Relaxed structures from a DFT study of an O vacancy near the interface of SiO2 on Si3N4

They can include metastable forms and reference structures, such as a clean host or a free molecule. Learned potentials proposed many of the starting structures, and made any amorphous part.

A periodic cell (H11N81O74Si97, charge -1, net moment 1 μB), relaxed in HSE06:
263
Lattice="11.3 0 0 0 11.3 0 0.0291 0.0511 25.4063" pbc="T T T"
O 6.307 10.142 0.173
H 9.929 1.149 0.296
Si 6.801 8.606 0.279
Si 3.183 9.756 0.333
Si 9.725 2.591 0.366
O 9.098 5.701 0.354
N 1.783 6.482 0.354
N 10.689 7.813 0.418
O 10.286 10.508 0.454
O 4.908 5.945 0.828
O 11.153 3.23 0.899
N 4.141 8.391 0.852
N 1.63 9.285 0.86
Si 1.005 2.061 0.996
Si 6.022 4.818 1.139
N 3.768 11.161 1.095
Si 3.398 3.769 1.292
Si 5.511 10.937 1.299
N 8.423 2.867 1.391
Si 9.999 6.568 1.41
N 6.248 1.075 1.587
O 2.472 2.467 1.567
N 5.014 3.512 1.721
N 6.573 7.924 1.853
N 11.217 5.554 2.05
Si 1.533 6.138 1.977
Si 10.387 11.085 2.015
N 0.425 0.982 2.194
Si 7.815 1.412 2.194
N 2.682 4.918 2.321
N 7.104 5.227 2.419
Si 5.005 8.44 2.405
N 8.891 0.253 2.541
Si 1.294 9.2 2.569
Si 5.52 2.166 2.697
Si 8.035 3.807 2.779
N 5.192 10.078 2.811
N 9.115 7.06 2.888
N 11.016 9.742 2.905
Si 3.747 11.049 2.881
Si 7.369 6.874 2.954
N 1.521 7.55 3.078
H 10.306 9.046 3.092
N 7.037 2.54 3.425
Si 10.969 4.631 3.464
H 3.518 7.035 3.53
N 2.365 10.22 3.49
N 4.28 1.292 3.618
N 9.477 3.893 3.725
N 4.378 7.519 3.723
H 9.678 1.181 3.825
Si 0.62 1.731 3.819
N 0.864 3.449 3.76
Si 2.365 4.246 3.851
N 10.415 1.375 4.532
Si 9.631 6.701 4.535
N 6.803 7.334 4.581
N 2.409 5.679 4.726
N 11.152 6.021 4.661
Si 1.333 6.929 4.718
N 1.915 1.164 4.878
N 3.41 3.533 5.005
Si 3.491 1.868 5.081
Si 1.864 10.741 5.076
H 7.402 2.454 5.186
N 8.445 5.541 5.163
Si 5.226 7.203 5.167
Si 9.034 3.983 5.431
N 0.322 10.407 5.701
Si 10.286 0.326 5.8
N 9.235 7.79 5.837
Si 7.772 6.835 5.929
N 8.034 2.713 5.959
Si 3.292 4.993 5.956
N 4.846 5.672 6.036
N 1.855 7.704 6.21
N 3.058 10.156 6.22
H 10.868 4.95 6.33
N 8.927 10.69 6.29
H 5.547 10.676 6.42
N 10.198 4.249 6.625
N 5.056 8.284 6.557
N 4.158 1.535 6.667
Si 3.344 8.539 6.783
Si 9.285 9.088 6.886
Si 4.268 11.137 6.951
N 10.731 0.851 7.348
N 2.265 5.179 7.372
Si 5.778 5.276 7.436
N 6.985 6.562 7.409
Si 0.353 10.637 7.392
Si 7.46 2.497 7.54
N 6.052 3.55 7.657
Si 1.828 6.804 7.735
N 7.686 9.171 7.745
Si 7.978 10.903 7.74
Si 6.318 8.147 7.842
N 6.79 0.874 7.913
N 10.751 9.285 7.968
Si 4.668 2.545 8.059
N 1.63 0.21 8.157
Si 10.254 3.791 8.226
N 0.587 3.155 8.296
N 3.16 7.707 8.32
Si 0.535 1.494 8.43
N 8.918 2.726 8.511
Si 1.955 4.07 8.623
N 4.212 10.846 8.687
N 3.262 3.09 8.86
N 4.89 5.551 8.856
N 0.596 6.963 8.953
Si 5.659 0.375 9.216
N 8.871 11.178 9.185
Si 0.247 8.614 9.306
Si 4.292 7.032 9.428
Si 2.602 10.977 9.433
N 5.61 8.161 9.459
Si 9.408 1.47 9.58
N 10.23 4.864 9.572
H 5.263 4.996 9.616
N 5.089 1.86 9.688
N 1.702 9.559 9.877
N 11.088 1.272 9.996
H 9.353 4.904 10.068
N 1.714 4.835 10.163
Si 0.253 5.744 10.195
N 6.459 10.664 10.297
Si 3.57 2.309 10.388
N 2.417 1.008 10.674
Si 8.045 11.193 10.665
Si 5.865 9.152 10.829
N 10.922 8.694 10.904
N 8.445 1.583 10.988
N 3.866 6.514 11.027
H 8.817 7.054 11.04
Si 2.938 5.041 11.333
Si 0.665 0.869 11.386
Si 1.19 9.223 11.471
N 3.718 3.509 11.662
N 11.182 6.256 11.841
Si 9.995 7.546 11.768
O 7.042 8.738 11.91
N 4.472 9.195 11.91
N 8.713 10.747 12.207
Si 3.779 7.652 12.31
N 0.974 10.687 12.291
N 2.054 8.022 12.402
Si 9.103 1.151 12.482
N 10.785 1.572 12.636
O 2.25 5.423 12.772
O 5.687 4.772 12.89
Si 1.172 6.624 12.929
Si 7.45 9.933 12.974
N 6.109 11.064 13.025
Si 4.617 3.553 13.163
N 9.64 8.18 13.318
Si 4.622 10.263 13.306
O 5.507 2.264 13.484
H 10.187 9.015 13.489
O 3.282 11.158 13.538
O 8.103 1.612 13.697
N 4.698 7.068 13.735
Si 1.722 10.758 13.814
Si 6.555 1.151 13.925
Si 6.048 5.98 13.903
O 7.498 6.764 13.917
O 1.293 2.969 14.064
Si 0.126 1.864 14.173
O 3.697 3.713 14.52
O 0.87 6.901 14.514
Si 8.449 7.968 14.522
N 7.598 9.461 14.627
O 0.89 0.521 14.676
O 1.587 9.423 14.676
N 4.875 9.563 14.883
Si 4.567 7.931 15.227
O 10.373 2.281 15.325
Si 2.332 3.272 15.278
O 6.2 5.171 15.315
O 6.411 0.565 15.443
Si 1.59 8.025 15.456
Si 6.317 10.221 15.589
O 3.106 7.616 15.817
O 9.161 7.812 15.963
O 2.473 1.913 16.205
O 1.628 4.452 16.163
O 5.694 7.423 16.306
O 10.527 5.766 16.709
Si 6.379 5.989 16.696
Si 10.427 2.118 16.939
O 0.905 8.254 16.893
Si 0.43 4.805 17.211
Si 9.367 6.784 17.19
O 6.224 10.003 17.192
Si 1.786 0.918 17.344
O 0.181 0.977 17.323
O 7.889 6.098 17.278
O 2.044 10.598 17.43
O 8.985 1.745 17.484
O 10.966 3.456 17.644
O 5.541 5.189 17.78
Si 1.327 9.282 18.093
O 4.722 2.846 18.375
O 1.099 5.479 18.502
O 9.775 7.453 18.622
Si 5.947 10.791 18.58
O 7.033 0.651 18.722
O 2.364 1.565 18.705
O 7.285 3.29 18.671
O 4.524 0.231 18.75
Si 8.049 1.873 18.781
Si 5.823 3.961 18.772
O 11.202 9.64 18.793
Si 3.909 1.676 19.14
O 2.339 8.548 19.147
Si 10.052 8.773 19.557
O 8.597 9.45 19.751
O 6.063 9.74 19.806
Si 1.011 5.211 20.109
O 8.878 1.735 20.157
O 5.719 4.614 20.227
O 4.041 6.704 20.278
O 2 3.95 20.378
Si 2.721 7.642 20.453
O 3.947 2.133 20.687
O 1.518 6.603 20.783
Si 7.352 9.686 20.782
O 10.613 8.655 21.085
Si 4.859 5.601 21.164
Si 3.064 3.29 21.407
Si 8.822 0.836 21.51
O 7.556 11.125 21.493
O 10.153 11.23 21.603
O 2.976 8.6 21.735
O 7.174 8.578 21.925
O 3.913 4.554 21.97
O 5.847 6.352 22.155
Si 10.807 9.87 22.179
O 1.073 10.244 22.378
O 2.327 2.519 22.587
O 8.667 1.817 22.77
O 11.022 2.924 22.866
Si 6.76 7.398 22.958
Si 2.189 9.244 22.988
O 8.819 4.386 23.357
Si 9.534 2.958 23.533
O 8.1 6.684 23.479
Si 1.172 3.029 23.573
O 10.109 9.421 23.554
O 1.374 4.68 23.718
O 1.295 8.145 23.786
O 3.626 6.547 24.011
O 3.196 9.881 24.088
N 5.995 7.827 24.415
Si 8.217 5.402 24.46
Si 2.486 5.503 24.576
O 1.271 1.94 24.789
O 6.847 4.791 25.101
Si 9.872 9.204 25.144
O 3.292 4.224 25.156
Si 4.615 7.182 25.169
O 8.372 8.73 25.347
Si 1.045 7.991 25.38

A periodic cell (H11N81O74Si97, charge -2), relaxed in HSE06:
263
Lattice="11.3 0 0 0 11.3 0 0.0291 0.0511 25.4063" pbc="T T T"
O 6.31 10.143 0.175
H 9.918 1.149 0.305
Si 6.798 8.603 0.275
Si 3.179 9.757 0.322
Si 9.715 2.594 0.359
O 9.093 5.698 0.363
N 1.785 6.483 0.354
N 10.691 7.816 0.425
O 10.279 10.506 0.466
O 4.906 5.954 0.839
O 11.142 3.224 0.91
N 4.14 8.395 0.852
N 1.628 9.285 0.861
Si 1.002 2.063 0.988
Si 6.017 4.823 1.142
N 3.766 11.161 1.092
Si 3.395 3.771 1.29
Si 5.509 10.936 1.297
N 8.418 2.865 1.398
Si 9.999 6.569 1.407
N 6.248 1.073 1.593
O 2.465 2.473 1.574
N 5.011 3.514 1.727
N 6.57 7.927 1.856
Si 1.532 6.14 1.972
Si 10.386 11.088 2.019
N 11.217 5.556 2.052
N 0.425 0.982 2.195
Si 7.815 1.412 2.2
N 2.68 4.92 2.324
N 7.098 5.228 2.427
Si 5.001 8.441 2.4
N 8.892 0.256 2.558
Si 1.292 9.2 2.564
Si 5.517 2.168 2.697
Si 8.03 3.808 2.779
N 5.188 10.078 2.812
N 9.113 7.059 2.891
N 11.016 9.744 2.912
Si 3.744 11.049 2.875
Si 7.367 6.876 2.952
N 1.519 7.551 3.08
H 10.306 9.046 3.086
N 7.033 2.541 3.432
Si 10.968 4.63 3.461
H 3.517 7.035 3.531
N 2.363 10.221 3.489
N 4.277 1.291 3.617
N 9.474 3.895 3.726
N 4.376 7.521 3.724
H 9.678 1.174 3.825
Si 0.618 1.731 3.815
N 0.862 3.45 3.766
Si 2.363 4.247 3.85
N 10.415 1.377 4.534
Si 9.63 6.7 4.534
N 6.804 7.333 4.584
N 2.407 5.678 4.728
N 11.152 6.021 4.664
Si 1.331 6.929 4.715
N 1.913 1.164 4.88
N 3.409 3.532 5.004
Si 3.489 1.867 5.078
Si 1.863 10.741 5.073
H 7.404 2.455 5.184
N 8.447 5.54 5.171
Si 5.226 7.203 5.165
Si 9.036 3.981 5.43
N 0.322 10.407 5.702
Si 10.288 0.327 5.8
N 9.235 7.791 5.837
Si 7.772 6.836 5.93
N 8.035 2.712 5.96
Si 3.291 4.992 5.955
N 4.846 5.671 6.035
N 1.854 7.703 6.21
N 3.057 10.155 6.218
H 10.874 4.94 6.326
N 8.928 10.69 6.291
H 5.545 10.675 6.417
N 10.202 4.242 6.623
N 5.056 8.283 6.556
N 4.158 1.534 6.665
Si 3.344 8.537 6.782
Si 9.286 9.088 6.885
Si 4.267 11.136 6.948
N 10.731 0.85 7.349
N 2.265 5.178 7.371
Si 5.779 5.276 7.434
N 6.984 6.562 7.409
Si 0.353 10.637 7.392
Si 7.461 2.495 7.54
N 6.053 3.549 7.655
Si 1.828 6.803 7.734
N 7.685 9.171 7.743
Si 7.979 10.902 7.742
Si 6.317 8.147 7.842
N 6.791 0.873 7.91
N 10.751 9.284 7.967
Si 4.668 2.543 8.057
N 1.632 0.209 8.154
Si 10.257 3.787 8.225
N 0.589 3.152 8.296
N 3.161 7.704 8.319
Si 0.537 1.491 8.433
N 8.919 2.723 8.512
Si 1.957 4.069 8.624
N 4.212 10.845 8.684
N 3.264 3.09 8.857
N 4.891 5.549 8.853
N 0.594 6.962 8.95
Si 5.659 0.372 9.213
N 8.87 11.176 9.187
Si 0.248 8.613 9.305
Si 4.293 7.029 9.428
Si 2.601 10.976 9.433
N 5.611 8.159 9.457
Si 9.41 1.467 9.583
N 10.232 4.863 9.57
H 5.258 4.991 9.614
N 5.09 1.858 9.683
N 1.702 9.557 9.871
N 11.09 1.268 9.997
H 9.358 4.898 10.071
N 1.716 4.835 10.16
Si 0.255 5.744 10.196
N 6.46 10.661 10.291
Si 3.57 2.307 10.387
N 2.417 1.008 10.668
Si 8.045 11.191 10.669
Si 5.866 9.15 10.831
N 10.923 8.693 10.901
N 8.448 1.581 10.989
N 3.871 6.508 11.025
H 8.822 7.05 11.033
Si 2.94 5.037 11.335
Si 0.663 0.866 11.392
Si 1.194 9.219 11.468
N 3.718 3.505 11.658
N 11.183 6.255 11.838
Si 9.995 7.544 11.767
O 7.049 8.735 11.902
N 4.474 9.189 11.906
N 8.715 10.743 12.207
Si 3.782 7.646 12.31
N 0.983 10.683 12.286
N 2.056 8.013 12.385
Si 9.108 1.147 12.486
N 10.789 1.567 12.637
O 2.249 5.419 12.769
O 5.68 4.765 12.889
Si 1.173 6.622 12.931
Si 7.456 9.921 12.979
N 6.115 11.054 13.016
Si 4.613 3.543 13.168
N 9.627 8.176 13.311
Si 4.626 10.257 13.305
O 5.51 2.253 13.464
H 10.196 8.993 13.506
O 3.291 11.16 13.523
O 8.102 1.608 13.693
N 4.694 7.062 13.731
Si 1.733 10.754 13.813
Si 6.554 1.142 13.919
Si 6.043 5.971 13.906
O 7.492 6.757 13.901
O 1.294 2.964 14.066
Si 0.129 1.86 14.182
O 3.695 3.693 14.515
O 0.868 6.911 14.505
Si 8.444 7.952 14.527
N 7.595 9.45 14.629
O 0.892 0.51 14.667
O 1.615 9.411 14.657
N 4.874 9.555 14.876
Si 4.566 7.923 15.229
O 10.361 2.257 15.318
Si 2.324 3.279 15.296
O 6.198 5.163 15.313
O 6.408 0.556 15.434
Si 1.591 8.024 15.465
Si 6.312 10.212 15.596
O 3.107 7.606 15.815
O 9.164 7.784 15.952
O 1.649 4.481 16.145
O 2.455 1.911 16.21
O 5.707 7.417 16.29
O 10.546 5.757 16.717
Si 6.385 5.979 16.7
Si 10.442 2.137 16.944
O 0.896 8.272 16.884
Si 9.384 6.761 17.194
O 6.202 10.004 17.193
O 0.167 0.959 17.312
Si 0.491 4.841 17.267
O 7.896 6.082 17.264
Si 1.773 0.913 17.357
O 2.04 10.594 17.426
O 8.993 1.794 17.493
O 11.032 3.454 17.609
O 5.535 5.195 17.779
Si 1.337 9.273 18.108
O 4.695 2.854 18.364
O 1.167 5.518 18.516
O 9.75 7.476 18.606
Si 5.941 10.806 18.585
O 7.052 0.645 18.691
O 2.348 1.55 18.716
O 7.253 3.288 18.674
O 4.528 0.255 18.76
Si 8.043 1.89 18.783
Si 5.792 3.965 18.781
O 11.211 9.631 18.81
O 2.361 8.549 19.137
Si 3.889 1.695 19.157
Si 10.052 8.767 19.563
O 8.599 9.459 19.756
O 6.064 9.751 19.804
O 8.854 1.736 20.166
O 5.696 4.614 20.233
Si 0.741 5.176 20.183
O 2.036 4.02 20.343
O 4.053 6.719 20.302
Si 2.679 7.595 20.45
O 3.942 2.151 20.697
O 1.484 6.611 20.792
Si 7.351 9.686 20.78
O 10.59 8.67 21.1
Si 4.833 5.596 21.179
Si 3.026 3.338 21.37
Si 8.805 0.842 21.518
O 7.546 11.121 21.505
O 10.141 11.248 21.628
O 2.967 8.606 21.718
O 7.165 8.576 21.924
O 3.924 4.548 22.017
O 5.854 6.329 22.169
Si 10.797 9.881 22.183
O 1.061 10.251 22.395
O 2.318 2.536 22.57
O 8.633 1.821 22.78
O 11.004 2.884 22.891
Si 6.754 7.391 22.949
Si 2.186 9.235 22.965
O 8.807 4.389 23.365
Si 9.517 2.959 23.527
O 8.099 6.699 23.499
Si 1.167 3.022 23.556
O 10.099 9.431 23.565
O 1.348 4.667 23.757
O 1.291 8.146 23.786
O 3.621 6.55 24.016
O 3.189 9.873 24.084
N 5.992 7.827 24.416
Si 8.214 5.408 24.46
Si 2.481 5.497 24.566
O 1.277 1.941 24.791
O 6.845 4.796 25.111
Si 9.871 9.204 25.147
O 3.305 4.233 25.16
Si 4.611 7.182 25.166
Si 1.046 7.99 25.373
O 8.374 8.728 25.373

A periodic cell (H11N81O74Si97, charge -2), relaxed in HSE06:
263
Lattice="11.3 0 0 0 11.3 0 0.0291 0.0511 25.4063" pbc="T T T"
Si 9.549 2.64 0.002
O 6.337 10.13 0.107
Si 2.573 10.691 0.09
O 11.178 2.698 0.166
N 1.793 6.576 0.313
Si 6.819 8.588 0.283
N 10.752 7.909 0.469
O 10.21 10.629 0.507
O 8.985 5.887 0.565
O 4.856 5.859 0.743
N 4.254 8.364 0.833
Si 0.998 1.714 0.851
N 1.661 9.428 0.852
N 3.78 0.013 1.094
Si 3.288 3.778 1.122
Si 5.949 4.791 1.181
Si 5.474 10.902 1.205
O 2.329 2.497 1.344
N 8.569 2.846 1.361
N 6.263 1.046 1.515
Si 10.051 6.678 1.484
N 4.908 3.467 1.631
Si 1.555 6.158 1.91
N 6.654 7.949 1.887
N 11.237 5.525 1.984
Si 7.822 1.406 2.138
Si 10.346 11.089 2.103
N 2.676 4.914 2.248
N 0.329 1.03 2.267
Si 5.008 8.439 2.322
N 7.071 5.214 2.445
Si 1.332 9.247 2.543
N 8.86 0.261 2.627
Si 5.497 2.146 2.597
Si 8.065 3.808 2.716
N 5.192 10.091 2.753
N 11.035 9.745 2.932
Si 3.777 11.059 2.85
Si 7.397 6.878 2.965
N 9.157 7.079 2.967
N 1.52 7.572 3.021
H 10.353 9.029 3.14
N 7.028 2.559 3.315
Si 10.985 4.662 3.441
H 3.595 7 3.504
N 2.378 10.26 3.486
N 4.286 1.304 3.602
N 0.878 3.484 3.741
N 9.484 3.927 3.7
N 4.411 7.548 3.714
Si 0.593 1.782 3.835
Si 2.395 4.267 3.788
H 9.659 1.243 3.876
N 10.392 1.448 4.59
N 11.191 6.033 4.648
Si 9.663 6.703 4.593
N 6.838 7.316 4.611
N 2.45 5.703 4.668
Si 1.367 6.949 4.662
N 1.909 1.202 4.882
N 3.425 3.553 4.966
Si 3.499 1.888 5.05
Si 1.866 10.779 5.059
H 7.361 2.477 5.164
N 8.498 5.537 5.233
Si 5.247 7.223 5.151
Si 9.051 3.958 5.401
N 0.324 10.443 5.701
Si 10.283 0.353 5.818
N 8.002 2.722 5.933
Si 3.3 5.007 5.915
N 9.257 7.786 5.894
N 4.849 5.691 6.038
Si 7.789 6.826 5.96
N 1.872 7.711 6.177
N 3.051 10.176 6.218
H 10.97 4.801 6.266
N 8.931 10.702 6.31
H 5.541 10.698 6.417
N 10.26 4.144 6.57
N 5.067 8.302 6.555
N 4.152 1.559 6.664
Si 3.352 8.553 6.758
Si 9.29 9.101 6.909
Si 4.261 11.159 6.944
N 2.259 5.181 7.339
N 10.729 0.857 7.375
Si 5.77 5.289 7.435
N 6.983 6.568 7.436
Si 0.362 10.652 7.39
Si 7.452 2.506 7.524
N 6.049 3.562 7.665
Si 1.829 6.812 7.699
Si 6.314 8.158 7.842
N 7.685 9.183 7.766
Si 7.974 10.912 7.75
N 6.787 0.883 7.919
N 10.765 9.305 7.978
Si 4.665 2.556 8.059
N 1.635 0.214 8.17
Si 10.268 3.776 8.193
N 0.6 3.153 8.316
N 3.157 7.715 8.301
Si 0.542 1.495 8.448
N 8.915 2.73 8.496
Si 1.963 4.083 8.608
N 4.213 10.859 8.686
N 3.266 3.105 8.874
N 4.875 5.558 8.854
N 0.606 6.977 8.938
Si 5.655 0.386 9.219
N 8.862 11.186 9.201
Si 0.265 8.623 9.303
Si 4.279 7.041 9.418
Si 2.61 10.979 9.439
N 10.236 4.871 9.527
N 5.599 8.17 9.464
Si 9.406 1.48 9.578
H 5.253 5.008 9.615
N 5.085 1.869 9.697
H 9.327 5.017 9.938
N 1.719 9.558 9.89
N 11.085 1.276 10.009
N 1.713 4.846 10.151
Si 0.253 5.753 10.168
N 6.449 10.678 10.313
Si 3.563 2.311 10.396
N 2.416 1.005 10.686
Si 8.037 11.21 10.678
Si 5.863 9.157 10.833
N 10.929 8.699 10.901
N 8.447 1.6 10.994
N 3.855 6.511 11.022
H 8.817 7.068 11.025
Si 2.927 5.037 11.332
Si 0.66 0.865 11.395
Si 1.194 9.222 11.477
N 3.679 3.493 11.695
N 11.178 6.258 11.822
Si 9.996 7.551 11.757
O 7.046 8.752 11.914
N 4.476 9.177 11.923
N 8.699 10.768 12.229
Si 3.777 7.637 12.311
N 0.966 10.681 12.303
N 2.052 8.022 12.421
Si 9.085 1.173 12.497
N 10.783 1.576 12.647
O 2.236 5.421 12.77
O 5.647 4.729 12.901
Si 1.157 6.62 12.928
Si 7.442 9.938 12.991
N 6.092 11.058 13.05
Si 4.553 3.538 13.219
N 9.636 8.174 13.314
Si 4.623 10.228 13.328
H 10.185 9.006 13.496
O 5.426 2.241 13.584
O 3.276 11.102 13.566
O 8.052 1.634 13.693
N 4.702 7.037 13.728
Si 1.711 10.731 13.828
Si 6.054 5.952 13.881
O 7.494 6.752 13.865
Si 6.518 1.14 13.964
Si 0.114 1.854 14.188
O 1.201 3.043 14.198
O 0.842 6.88 14.516
Si 8.437 7.943 14.508
O 3.622 3.74 14.577
N 7.592 9.439 14.64
O 0.943 0.548 14.671
O 1.51 9.409 14.704
N 4.88 9.516 14.901
Si 4.562 7.882 15.227
O 10.291 2.135 15.302
O 6.261 5.138 15.279
Si 2.279 3.295 15.393
O 6.407 0.522 15.478
Si 1.566 7.998 15.467
Si 6.309 10.179 15.629
O 3.088 7.579 15.775
O 9.118 7.748 15.957
O 2.474 1.917 16.274
O 5.645 7.333 16.33
O 1.571 4.407 16.379
O 10.485 5.74 16.74
Si 6.357 5.903 16.696
Si 10.34 1.979 16.91
O 0.962 8.206 16.945
Si 9.322 6.755 17.216
O 6.183 9.924 17.228
Si 0.273 4.705 17.341
O 7.84 6.073 17.333
Si 1.797 0.901 17.395
O 0.192 0.961 17.355
O 8.909 1.477 17.383
O 2.059 10.585 17.403
O 10.719 3.371 17.599
O 5.51 4.987 17.679
Si 1.427 9.254 18.123
O 4.788 2.645 18.478
O 7.324 3.168 18.577
O 9.762 7.447 18.617
Si 8.023 1.717 18.704
Si 5.856 3.828 18.741
Si 5.924 10.639 18.67
O 6.94 0.56 18.759
O 2.387 1.48 18.783
O 0.701 5.269 18.768
O 4.485 0.039 18.922
O 11.319 9.551 18.882
O 2.571 8.624 19.106
Si 3.929 1.524 19.263
Si 10.097 8.728 19.587
O 8.661 9.459 19.741
O 6.138 9.571 19.872
O 8.932 1.554 20.012
O 2.706 4.194 19.979
O 5.81 4.582 20.144
Si 1.392 5.169 20.224
O 4.247 6.768 20.338
Si 2.94 7.737 20.444
O 1.709 6.714 20.613
O 3.966 2 20.818
Si 7.451 9.577 20.842
O 10.57 8.573 21.138
Si 5.037 5.581 21.151
Si 3.25 3.374 21.306
Si 8.826 0.785 21.453
O 7.57 11.048 21.517
O 10.143 11.178 21.592
O 3.117 8.696 21.738
O 4.157 4.514 22.021
O 7.448 8.44 21.985
O 6.077 6.274 22.109
Si 10.821 9.84 22.174
O 1.088 10.223 22.178
O 2.002 3.028 22.254
Si 9.076 3.582 22.314
Si 0.842 4.2 22.262
O 10.749 3.476 22.438
O 8.698 1.946 22.532
Si 2.242 9.378 22.926
Si 6.981 7.234 23.011
O 1.314 5.317 23.357
O 8.245 6.307 23.493
O 10.218 9.479 23.613
O 1.394 8.295 23.79
O 3.695 6.647 23.957
O 3.08 10.258 23.985
O 9.146 3.924 24.305
Si 2.463 5.693 24.444
N 6.16 7.692 24.42
Si 8.268 5.266 24.734
H 9.223 1.425 24.791
O 3.053 4.291 25.002
O 1.522 0.65 25.196
O 6.846 4.68 25.196
Si 4.669 7.221 25.174
Si 9.894 9.284 25.195
O 8.405 8.753 25.31
Si 1.128 8.126 25.384
